Relaxed surfaces of Cu2HgSnSe4 (I-42m)

Miller indices refer to the conventional cell with roughly a = 5.9 Å, c = 11.5 Å. A slab's termination, or an adsorbate's site, needn't be the most stable one. Unless it was free, the lattice is the bulk crystal's, which may come from another functional.

A (001) slab (6 Cu, 3 Hg, 12 Se and 3 Sn atoms), relaxed in r2SCAN:
24
Lattice="5.864 0 0 0 5.864 0 0 0 31.5031" pbc="T T F"
Cu 0 2.932 8.327
Se 1.506 1.271 8.363
Se 4.358 4.593 8.363
Hg 2.932 2.932 9.95
Sn 0 0 10.032
Se 4.431 1.434 11.639
Se 1.433 4.43 11.639
Cu 2.932 0 12.881
Cu 0 2.932 12.876
Se 1.509 1.51 14.124
Se 4.355 4.354 14.124
Hg 0 0 15.752
Sn 2.932 2.932 15.752
Se 4.355 1.51 17.379
Se 1.509 4.354 17.379
Cu 2.932 0 18.622
Cu 0 2.932 18.627
Se 1.433 1.434 19.864
Se 4.431 4.43 19.864
Sn 0 0 21.471
Hg 2.932 2.932 21.554
Se 4.358 1.271 23.14
Se 1.506 4.593 23.14
Cu 0 2.932 23.176

A (001) slab (6 Cu, 3 Hg, 12 Se and 3 Sn atoms), relaxed in r2SCAN with the first 8 atoms held:
24
Lattice="5.864 0 0 0 5.864 0 0 0 29.8752" pbc="T T F"
Se 4.354 1.51 12.881
Se 1.51 4.354 12.881
Cu 2.932 0 14.124
Cu 0 2.932 14.124
Se 1.422 1.422 15.366
Se 4.442 4.442 15.366
Sn 0 0 16.994
Hg 2.932 2.932 16.994
Se 5.002 0.862 7.288
Se 0.862 5.002 7.288
Cu 2.932 0 8.274
Cu 0 2.932 8.274
Se 1.572 1.572 9.618
Se 4.292 4.292 9.618
Hg 0 0 11.175
Sn 2.932 2.932 11.287
Se 4.438 1.426 18.623
Se 1.426 4.438 18.623
Cu 2.932 0 19.873
Cu 0 2.932 19.873
Se 1.587 1.587 21.069
Se 4.277 4.277 21.069
Hg 0 0 22.808
Sn 2.932 2.932 22.847

A (101) slab (12 Cu, 6 Hg, 24 Se and 6 Sn atoms), relaxed in r2SCAN with the first 22 atoms held:
48
Lattice="7.0819 0 0 -2.2262 10.6757 0 0 0 29.9471" pbc="T T F"
Se 1.32 4.183 11.758
Se 3.747 9.521 11.758
Hg 4.654 1.104 12.362
Hg 0 6.442 12.362
Se 2.084 0.614 12.967
Se 4.512 5.952 12.967
Cu 1.113 2.715 13.668
Cu 3.541 8.053 13.668
Se 5.974 2.163 14.447
Se 1.32 7.5 14.447
Sn 4.654 4.325 14.974
Sn 0 9.663 14.974
Se 2.157 3.899 15.5
Se 4.585 9.237 15.5
Cu 5.767 0.598 16.279
Cu 1.113 5.936 16.279
Se 5.974 5.288 16.981
Se 1.32 10.625 16.981
Hg 2.226 2.208 17.585
Hg 4.654 7.546 17.585
Se -0.344 1.719 18.189
Se 2.084 7.057 18.189
Se 0.006 4.962 7.699
Se 2.206 9.904 7.673
Hg 6.667 0.117 8.194
Cu 3.899 1.13 8.917
Se 3.571 6.253 9.006
Cu -1.207 6.48 9.001
Se 1.49 1.247 9.269
Sn 0.037 3.48 9.646
Sn 2.394 8.324 9.843
Se 4.656 2.833 10.303
Se -0.162 8.164 10.287
Cu 3.498 4.934 10.988
Cu -1.15 10.248 11.03
Cu 1.184 9.184 18.948
Cu 5.948 3.869 18.952
Se 3.62 3.307 19.58
Se -1.095 8.632 19.66
Sn 2.092 5.321 20.131
Sn 7.001 0.217 20.279
Se 2.149 10.593 20.716
Se -0.239 4.804 20.949
Cu 5.48 6.701 20.891
Cu 2.715 1.738 21.017
Hg 2.641 8.414 21.762
Se 3.541 6.162 22.178
Se 0.971 1.101 22.336

A (112) slab (8 Cu, 4 Hg, 16 Se and 4 Sn atoms), relaxed in r2SCAN with the first 16 atoms held:
32
Lattice="7.0819 0 0 0 8.293 0 0 0 25.3174" pbc="T T F"
Hg 2.226 0 10.501
Cu 5.767 2.073 10.501
Sn 2.226 4.146 10.501
Cu 5.767 6.22 10.501
Se 6.811 4.146 11.179
Se 6.738 0 11.279
Se 3.546 2.135 11.455
Se 3.546 6.158 11.455
Sn 6.88 0 13.863
Cu 3.339 2.073 13.863
Hg 6.88 4.146 13.863
Cu 3.339 6.22 13.863
Se 4.383 0 14.54
Se 4.311 4.146 14.641
Se 1.118 2.011 14.816
Se 1.118 6.282 14.816
Sn 4.739 0 6.531
Hg 4.881 4.146 7.732
Se 2.347 0 7.773
Cu 1.183 2.016 7.768
Cu 1.183 6.277 7.768
Se 2.174 4.146 7.869
Se 5.958 1.854 8.089
Se 5.958 6.439 8.089
Cu 0.902 2.075 17.253
Sn 4.383 4.146 17.255
Cu 0.902 6.218 17.253
Hg 4.231 0 17.452
Se 1.72 0 18.026
Se 1.912 4.146 17.971
Se 5.707 2.133 18.108
Se 5.707 6.16 18.108

A (110) slab (6 Cu, 3 Hg, 12 Se and 3 Sn atoms), relaxed in r2SCAN with the first 8 atoms held:
24
Lattice="7.0819 0 0 -2.2262 6.7228 0 0 0 24.7081" pbc="T T F"
Sn 0 0 11.286
Se 2.497 0.677 11.286
Hg 2.428 3.361 11.286
Se 4.998 4.139 11.286
Se 5.762 0.953 13.298
Cu 3.541 0 13.36
Cu -1.113 3.361 13.36
Se 1.108 4.315 13.422
Sn 2.244 3.494 6.846
Se 2.728 0.882 7.152
Se 4.876 3.856 7.152
Hg -1.646 6.303 7.499
Se 5.836 0.9 9.221
Cu -1.084 3.331 9.204
Se 1.136 4.295 9.173
Cu 1.353 6.705 9.204
Se 2.42 0.781 15.349
Se 4.875 4.18 15.349
Sn 2.406 3.377 15.474
Hg 6.844 0.172 15.757
Cu -0.843 3.136 16.966
Cu 1.614 6.537 16.966
Se 1.143 4.289 17.487
Se 5.576 1.088 17.793
